Relaxed point defects in FeMn2 (I4/mmm)

Each is one defect in a periodic cell, named by the atoms that it adds and removes. Nearby atoms may have rearranged, and its site needn't be the most stable one. Unless it was free, the lattice is the bulk crystal's, which may come from another functional.

One Mn vacancy (Fe20Mn39, net moment 2.3 μB), relaxed in r2SCAN:
59
Lattice="-8.9263 -2.9754 0 2.9754 -8.9263 0 -2.9754 -2.9754 8.8052" pbc="T T T"
Fe -6.131 -8.949 0.021
Fe 0.218 -5.987 0.013
Fe -6.177 -5.859 0.026
Fe -2.955 -5.74 0.012
Fe -2.899 -3.125 0.008
Fe -6.02 -2.798 0.031
Fe -3.039 -9.127 0.06
Mn -1.463 -7.478 1.392
Mn -4.518 -7.378 1.431
Mn -4.623 -10.46 1.549
Mn -1.4 -10.428 1.468
Mn -7.448 -7.428 1.532
Mn -1.354 -4.478 1.474
Mn -4.516 -4.427 1.487
Mn -7.544 -4.288 1.546
Mn -1.408 -1.508 1.502
Mn 1.588 -7.533 1.595
Mn -3.069 -8.927 2.899
Mn 0.012 -8.943 2.867
Mn 0.048 -6.064 2.934
Mn -2.888 -5.961 2.881
Mn -8.905 -5.948 2.913
Mn -6.067 -5.871 2.933
Mn -5.977 -8.807 2.986
Mn -2.898 -2.982 2.971
Mn -5.874 -2.927 2.97
Fe -7.212 -13.15 4.32
Fe -4.696 -10.6 4.344
Fe -7.654 -4.22 4.343
Fe -7.226 -10.607 4.351
Fe -1.466 -10.22 4.372
Fe -1.467 -7.626 4.37
Fe -7.616 -7.425 4.422
Fe -4.498 -7.222 4.38
Fe -4.432 -4.636 4.377
Fe -1.275 -4.496 4.39
Mn -2.936 -2.95 5.744
Mn -2.967 -11.901 5.804
Mn -3.066 -8.945 5.813
Mn -2.868 -5.969 5.826
Mn -8.89 -9.016 5.871
Mn -5.972 -8.893 5.876
Mn 0.063 -8.909 5.873
Mn -8.933 -5.851 5.884
Mn -6.042 -5.929 5.858
Mn -5.955 -11.88 6.143
Mn -1.489 -10.413 7.194
Mn -4.426 -4.534 7.233
Mn -7.536 -13.387 7.344
Mn -1.482 -7.457 7.275
Mn -10.41 -7.362 7.262
Mn -4.374 -7.424 7.307
Mn -4.436 -10.408 7.435
Mn -7.522 -7.402 7.355
Mn -7.365 -4.461 7.4
Mn -7.469 -10.378 7.474
Fe -0.166 -11.916 8.726
Fe -2.744 -11.939 8.788
Fe -2.794 -5.907 8.791

One Fe vacancy (Fe19Mn40, net moment 3.2 μB), relaxed in r2SCAN:
59
Lattice="-8.9263 -2.9754 0 2.9754 -8.9263 0 -2.9754 -2.9754 8.8052" pbc="T T T"
Fe -5.795 -8.764 0.009
Fe -3.194 -8.828 0.002
Mn -1.466 -1.293 1.314
Mn -4.548 -10.487 1.357
Mn -1.509 -10.384 1.364
Mn 1.576 -7.417 1.398
Mn -7.581 -4.346 1.35
Mn -7.461 -7.384 1.455
Mn -1.626 -7.366 1.48
Mn -4.491 -7.277 1.524
Mn -1.434 -4.481 1.502
Mn -4.442 -4.401 1.51
Mn -0.094 -8.868 2.843
Mn -5.99 -2.938 2.817
Mn -2.887 -2.875 2.83
Mn -5.988 -11.838 2.905
Mn -3.042 -8.988 2.871
Mn -0.014 -6 2.911
Mn -8.947 -5.784 2.873
Mn -5.957 -8.895 2.959
Mn -5.999 -5.831 2.976
Mn -2.974 -5.814 2.961
Fe -7.493 -13.159 4.38
Fe -4.475 -10.559 4.411
Fe -7.515 -10.541 4.398
Fe -1.483 -10.52 4.352
Fe -1.686 -7.458 4.389
Fe -7.653 -7.358 4.368
Fe -4.286 -7.409 4.386
Fe -1.323 -4.352 4.362
Fe -7.479 -4.213 4.421
Fe -4.447 -4.191 4.368
Mn -5.984 -8.882 5.747
Mn -5.93 -5.846 5.803
Mn -2.981 -5.816 5.85
Mn -2.912 -2.902 5.81
Mn -2.961 -9.008 5.889
Mn -9.01 -8.912 5.856
Mn -0.081 -8.892 5.924
Mn -8.955 -5.815 5.885
Mn -6.028 -11.859 5.98
Mn -2.967 -11.831 5.972
Mn -4.429 -7.458 7.209
Mn -7.436 -7.381 7.202
Mn -7.48 -10.257 7.304
Mn -4.586 -10.335 7.317
Mn -7.503 -13.438 7.426
Mn -1.354 -10.434 7.445
Mn -1.53 -7.401 7.363
Mn -10.53 -7.328 7.375
Mn -7.448 -4.404 7.388
Mn -4.42 -4.3 7.397
Fe -3.089 -11.635 8.796
Fe -2.996 -9.05 8.794
Fe -8.967 -8.705 8.79
Fe -5.978 -8.724 8.78
Fe -8.863 -6.088 8.77
Fe -5.806 -6.04 8.761
Fe -3.124 -5.984 8.773
